Relaxed structures from a DFT study of AlClI3 adsorbed on Al-terminated γ-TiAl(110)

They can include metastable forms and reference structures, such as a clean host or a free molecule. Learned potentials proposed many of the starting structures, and made any amorphous part.

A slab (Al49ClI3Ti36), relaxed in rev-vdW-DF2 with the first 48 atoms held:
89
Lattice="12.1905 0 0 -4.0635 11.2331 0 0 0 27.5" pbc="T T F"
Al 0 1.404 6
Al 4.064 1.404 6
Al 8.127 1.404 6
Al 0 4.212 6
Al 4.064 4.212 6
Al 8.127 4.212 6
Al 0 7.021 6
Al 4.064 7.021 6
Al 8.127 7.021 6
Al 0 9.829 6
Al 4.064 9.829 6
Al 8.127 9.829 6
Ti 2.032 0 7.404
Ti 6.095 0 7.404
Ti 10.159 0 7.404
Ti 2.032 2.808 7.404
Ti 6.095 2.808 7.404
Ti 10.159 2.808 7.404
Ti -2.032 5.617 7.404
Ti 2.032 5.617 7.404
Ti 6.095 5.617 7.404
Ti -2.032 8.425 7.404
Ti 2.032 8.425 7.404
Ti 6.095 8.425 7.404
Al 0 1.404 8.808
Al 4.064 1.404 8.808
Al 8.127 1.404 8.808
Al 0 4.212 8.808
Al 4.064 4.212 8.808
Al 8.127 4.212 8.808
Al 0 7.021 8.808
Al 4.064 7.021 8.808
Al 8.127 7.021 8.808
Al 0 9.829 8.808
Al 4.064 9.829 8.808
Al 8.127 9.829 8.808
Ti 2.032 0 10.212
Ti 6.095 0 10.212
Ti 10.159 0 10.212
Ti 2.032 2.808 10.212
Ti 6.095 2.808 10.212
Ti 10.159 2.808 10.212
Ti -2.032 5.617 10.212
Ti 2.032 5.617 10.212
Ti 6.095 5.617 10.212
Ti -2.032 8.425 10.212
Ti 2.032 8.425 10.212
Ti 6.095 8.425 10.212
Al 0.001 1.405 11.632
Al 4.07 1.418 11.643
Al 8.121 1.393 11.629
Al -0.005 4.212 11.629
Al 8.128 4.213 11.634
Al -0.006 7.021 11.637
Al 8.131 7.02 11.629
Al 0.001 9.832 11.635
Al 4.058 9.813 11.644
Al 8.13 9.836 11.623
Al 4.071 4.222 11.656
Al 4.063 7.013 11.657
Ti 2.041 0.019 13.038
Ti 10.145 2.797 13.013
Ti 10.142 5.624 13.032
Ti -2.035 8.432 13.031
Ti 6.094 11.217 13.039
Ti 2.02 2.828 13.06
Ti 6.137 2.82 13.075
Ti 1.987 5.622 13.084
Ti 6.159 5.617 13.088
Ti 1.993 8.405 13.083
Ti 6.127 8.412 13.054
Ti 2.024 11.226 13.051
Al 8.147 9.853 14.342
Al -0.016 1.409 14.361
Al 4.069 1.424 14.37
Al 8.132 1.376 14.353
Al -0.05 4.2 14.361
Al 4.079 4.227 14.382
Al 4.074 7.012 14.388
Al -0.02 9.837 14.372
Al 4.068 9.804 14.369
Al 8.187 4.207 14.486
Al -0.079 7.01 14.494
Al 8.163 7.042 14.479
I 8.946 3.757 17.389
I -0.141 6.762 17.45
I 7.92 7.697 17.358
Al 9.691 6.059 18.303
Cl 9.725 6.074 20.411

A slab (Al49ClI3Ti36), relaxed in rev-vdW-DF2 with the first 48 atoms held:
89
Lattice="12.1905 0 0 -4.0635 11.2331 0 0 0 27.5" pbc="T T F"
Al 0 1.404 6
Al 4.064 1.404 6
Al 8.127 1.404 6
Al 0 4.212 6
Al 4.064 4.212 6
Al 8.127 4.212 6
Al 0 7.021 6
Al 4.064 7.021 6
Al 8.127 7.021 6
Al 0 9.829 6
Al 4.064 9.829 6
Al 8.127 9.829 6
Ti 2.032 0 7.404
Ti 6.095 0 7.404
Ti 10.159 0 7.404
Ti 2.032 2.808 7.404
Ti 6.095 2.808 7.404
Ti 10.159 2.808 7.404
Ti -2.032 5.617 7.404
Ti 2.032 5.617 7.404
Ti 6.095 5.617 7.404
Ti -2.032 8.425 7.404
Ti 2.032 8.425 7.404
Ti 6.095 8.425 7.404
Al 0 1.404 8.808
Al 4.064 1.404 8.808
Al 8.127 1.404 8.808
Al 0 4.212 8.808
Al 4.064 4.212 8.808
Al 8.127 4.212 8.808
Al 0 7.021 8.808
Al 4.064 7.021 8.808
Al 8.127 7.021 8.808
Al 0 9.829 8.808
Al 4.064 9.829 8.808
Al 8.127 9.829 8.808
Ti 2.032 0 10.212
Ti 6.095 0 10.212
Ti 10.159 0 10.212
Ti 2.032 2.808 10.212
Ti 6.095 2.808 10.212
Ti 10.159 2.808 10.212
Ti -2.032 5.617 10.212
Ti 2.032 5.617 10.212
Ti 6.095 5.617 10.212
Ti -2.032 8.425 10.212
Ti 2.032 8.425 10.212
Ti 6.095 8.425 10.212
Al -0.001 1.403 11.632
Al 4.069 1.415 11.63
Al 8.12 1.39 11.643
Al -0.003 4.205 11.623
Al 4.069 4.228 11.644
Al 8.126 4.21 11.635
Al -0.004 7.021 11.629
Al 8.133 7.02 11.636
Al 0 9.828 11.634
Al 8.132 9.83 11.629
Al 4.064 7.028 11.657
Al 4.056 9.819 11.656
Ti 2.046 0.011 13.014
Ti 2.033 2.824 13.039
Ti 10.149 2.79 13.038
Ti -2.029 5.61 13.031
Ti -2.015 8.417 13.033
Ti 6.103 2.816 13.051
Ti 2 5.629 13.054
Ti 6.133 5.636 13.083
Ti 1.969 8.424 13.088
Ti 6.139 8.419 13.083
Ti 1.99 11.221 13.075
Ti 6.107 11.214 13.059
Al -0.02 4.188 14.342
Al 0.016 1.399 14.361
Al 4.059 1.432 14.353
Al 8.121 1.385 14.37
Al 4.06 4.237 14.369
Al 8.147 4.205 14.372
Al 4.053 7.029 14.388
Al 4.048 9.814 14.382
Al 8.177 9.842 14.361
Al -0.036 6.998 14.478
Al 8.205 7.031 14.493
Al -0.059 9.834 14.489
I 0.197 6.327 17.36
I 8.265 7.298 17.449
I -0.799 10.275 17.39
Al -1.56 7.976 18.304
Cl -1.598 7.967 20.412

A slab (Al49ClI3Ti36), relaxed in rev-vdW-DF2 with the first 48 atoms held:
89
Lattice="12.1905 0 0 -4.0635 11.2331 0 0 0 27.5" pbc="T T F"
Al 0 1.404 6
Al 4.064 1.404 6
Al 8.127 1.404 6
Al 0 4.212 6
Al 4.064 4.212 6
Al 8.127 4.212 6
Al 0 7.021 6
Al 4.064 7.021 6
Al 8.127 7.021 6
Al 0 9.829 6
Al 4.064 9.829 6
Al 8.127 9.829 6
Ti 2.032 0 7.404
Ti 6.095 0 7.404
Ti 10.159 0 7.404
Ti 2.032 2.808 7.404
Ti 6.095 2.808 7.404
Ti 10.159 2.808 7.404
Ti -2.032 5.617 7.404
Ti 2.032 5.617 7.404
Ti 6.095 5.617 7.404
Ti -2.032 8.425 7.404
Ti 2.032 8.425 7.404
Ti 6.095 8.425 7.404
Al 0 1.404 8.808
Al 4.064 1.404 8.808
Al 8.127 1.404 8.808
Al 0 4.212 8.808
Al 4.064 4.212 8.808
Al 8.127 4.212 8.808
Al 0 7.021 8.808
Al 4.064 7.021 8.808
Al 8.127 7.021 8.808
Al 0 9.829 8.808
Al 4.064 9.829 8.808
Al 8.127 9.829 8.808
Ti 2.032 0 10.212
Ti 6.095 0 10.212
Ti 10.159 0 10.212
Ti 2.032 2.808 10.212
Ti 6.095 2.808 10.212
Ti 10.159 2.808 10.212
Ti -2.032 5.617 10.212
Ti 2.032 5.617 10.212
Ti 6.095 5.617 10.212
Ti -2.032 8.425 10.212
Ti 2.032 8.425 10.212
Ti 6.095 8.425 10.212
Al 0.007 1.418 11.643
Al 4.058 1.393 11.63
Al 8.128 1.405 11.632
Al 4.064 4.213 11.634
Al 8.122 4.212 11.629
Al 4.068 7.02 11.629
Al 8.121 7.021 11.637
Al -0.005 9.813 11.644
Al 4.066 9.836 11.623
Al 8.128 9.832 11.635
Al 0.007 4.222 11.656
Al 0 7.013 11.657
Ti 10.168 0.018 13.038
Ti 6.081 2.797 13.014
Ti 6.079 5.624 13.033
Ti 6.093 8.431 13.031
Ti 2.031 11.218 13.039
Ti 2.074 2.82 13.075
Ti 10.148 2.828 13.059
Ti 2.095 5.617 13.088
Ti 10.115 5.622 13.083
Ti -2.07 8.405 13.083
Ti 2.063 8.413 13.054
Ti -2.04 11.226 13.051
Al 4.084 9.853 14.342
Al 0.006 1.423 14.37
Al 4.068 1.376 14.353
Al 8.111 1.409 14.361
Al 0.015 4.227 14.382
Al 8.077 4.2 14.361
Al 0.011 7.012 14.388
Al 0.004 9.805 14.368
Al 8.107 9.836 14.372
Al 4.123 4.207 14.489
Al 4.099 7.043 14.478
Al 8.049 7.01 14.493
I 4.864 3.764 17.387
I 7.986 6.746 17.45
I 3.862 7.709 17.361
Al 5.623 6.062 18.304
Cl 5.66 6.067 20.412

A slab (Al49ClI3Ti36), relaxed in rev-vdW-DF2 with the first 48 atoms held:
89
Lattice="12.1905 0 0 -4.0635 11.2331 0 0 0 27.5" pbc="T T F"
Al 0 1.404 6
Al 4.064 1.404 6
Al 8.127 1.404 6
Al 0 4.212 6
Al 4.064 4.212 6
Al 8.127 4.212 6
Al 0 7.021 6
Al 4.064 7.021 6
Al 8.127 7.021 6
Al 0 9.829 6
Al 4.064 9.829 6
Al 8.127 9.829 6
Ti 2.032 0 7.404
Ti 6.095 0 7.404
Ti 10.159 0 7.404
Ti 2.032 2.808 7.404
Ti 6.095 2.808 7.404
Ti 10.159 2.808 7.404
Ti -2.032 5.617 7.404
Ti 2.032 5.617 7.404
Ti 6.095 5.617 7.404
Ti -2.032 8.425 7.404
Ti 2.032 8.425 7.404
Ti 6.095 8.425 7.404
Al 0 1.404 8.808
Al 4.064 1.404 8.808
Al 8.127 1.404 8.808
Al 0 4.212 8.808
Al 4.064 4.212 8.808
Al 8.127 4.212 8.808
Al 0 7.021 8.808
Al 4.064 7.021 8.808
Al 8.127 7.021 8.808
Al 0 9.829 8.808
Al 4.064 9.829 8.808
Al 8.127 9.829 8.808
Ti 2.032 0 10.212
Ti 6.095 0 10.212
Ti 10.159 0 10.212
Ti 2.032 2.808 10.212
Ti 6.095 2.808 10.212
Ti 10.159 2.808 10.212
Ti -2.032 5.617 10.212
Ti 2.032 5.617 10.212
Ti 6.095 5.617 10.212
Ti -2.032 8.425 10.212
Ti 2.032 8.425 10.212
Ti 6.095 8.425 10.212
Al 0.008 1.404 11.637
Al 4.061 1.405 11.628
Al 0.001 4.209 11.634
Al 4.066 4.224 11.625
Al 8.125 4.196 11.645
Al -0.001 7.015 11.627
Al 4.064 7.038 11.641
Al 8.126 7.014 11.634
Al -0.003 9.83 11.632
Al 8.131 9.828 11.629
Al 8.124 1.397 11.66
Al 4.059 9.841 11.657
Ti 2.052 0.004 13.028
Ti 2.045 2.816 13.027
Ti 2.036 5.633 13.033
Ti 6.098 5.621 13.047
Ti 10.152 5.592 13.043
Ti -2.026 8.41 13.016
Ti 6.024 0.004 13.092
Ti 10.206 0.006 13.089
Ti 6.054 2.798 13.065
Ti 10.195 2.783 13.086
Ti 1.993 8.444 13.069
Ti 6.112 8.442 13.06
Al 4.051 4.244 14.344
Al -0.01 7 14.346
Al 8.111 1.395 14.39
Al 0.023 4.212 14.364
Al 8.119 4.191 14.372
Al 4.06 7.044 14.365
Al 8.143 7.015 14.367
Al 4.049 9.844 14.382
Al 8.179 9.817 14.363
Al 0.088 1.395 14.492
Al 4.016 1.424 14.488
Al -0.06 9.819 14.486
Cl 4.074 1.885 17.017
I 0.264 1.143 17.449
I -0.657 9.432 17.396
Al 2.705 0.573 18.15
I 2.956 0.894 20.604

A slab (Al49ClI3Ti36), relaxed in rev-vdW-DF2 with the first 48 atoms held:
89
Lattice="12.1905 0 0 -4.0635 11.2331 0 0 0 27.5" pbc="T T F"
Al 0 1.404 6
Al 4.064 1.404 6
Al 8.127 1.404 6
Al 0 4.212 6
Al 4.064 4.212 6
Al 8.127 4.212 6
Al 0 7.021 6
Al 4.064 7.021 6
Al 8.127 7.021 6
Al 0 9.829 6
Al 4.064 9.829 6
Al 8.127 9.829 6
Ti 2.032 0 7.404
Ti 6.095 0 7.404
Ti 10.159 0 7.404
Ti 2.032 2.808 7.404
Ti 6.095 2.808 7.404
Ti 10.159 2.808 7.404
Ti -2.032 5.617 7.404
Ti 2.032 5.617 7.404
Ti 6.095 5.617 7.404
Ti -2.032 8.425 7.404
Ti 2.032 8.425 7.404
Ti 6.095 8.425 7.404
Al 0 1.404 8.808
Al 4.064 1.404 8.808
Al 8.127 1.404 8.808
Al 0 4.212 8.808
Al 4.064 4.212 8.808
Al 8.127 4.212 8.808
Al 0 7.021 8.808
Al 4.064 7.021 8.808
Al 8.127 7.021 8.808
Al 0 9.829 8.808
Al 4.064 9.829 8.808
Al 8.127 9.829 8.808
Ti 2.032 0 10.212
Ti 6.095 0 10.212
Ti 10.159 0 10.212
Ti 2.032 2.808 10.212
Ti 6.095 2.808 10.212
Ti 10.159 2.808 10.212
Ti -2.032 5.617 10.212
Ti 2.032 5.617 10.212
Ti 6.095 5.617 10.212
Ti -2.032 8.425 10.212
Ti 2.032 8.425 10.212
Ti 6.095 8.425 10.212
Al 0 1.382 11.617
Al 8.12 1.371 11.642
Al 4.078 1.456 11.608
Al -0.012 4.177 11.602
Al -0.019 7.013 11.577
Al 8.131 7.01 11.645
Al -0.012 9.857 11.586
Al 8.114 4.2 11.661
Al 4.099 4.271 11.654
Al 4.089 7.034 11.7
Al 4.069 9.808 11.664
Al 8.132 9.82 11.666
Ti 5.991 0.041 13.028
Ti 2.076 0.07 12.98
Ti 10.156 2.671 13.034
Ti 2.058 2.867 12.993
Ti -1.998 5.564 12.966
Ti 1.878 5.648 13.035
Ti -1.998 8.418 12.958
Ti 1.853 8.433 13.02
Ti 6.09 2.868 13.132
Ti 6.129 11.132 13.152
Ti 6.239 5.704 13.325
Ti 6.218 8.375 13.277
Al 8.126 1.321 14.334
Al 0.109 1.422 14.316
Al 3.999 1.457 14.338
Al -0.034 4.165 14.332
Al 3.867 4.322 14.316
Al 3.805 9.797 14.298
Al -0.067 9.86 14.347
Al 8.492 4.151 14.429
Al -0.09 7.011 14.367
Al 3.81 7.074 14.416
Al 8.598 7.007 14.536
Al -3.469 9.853 14.565
Cl 6.577 9.878 15.456
Al 6.17 7.046 15.812
I 6.271 4.13 16.135
I 8.355 7.25 17.423
I 4.193 7.39 17.503
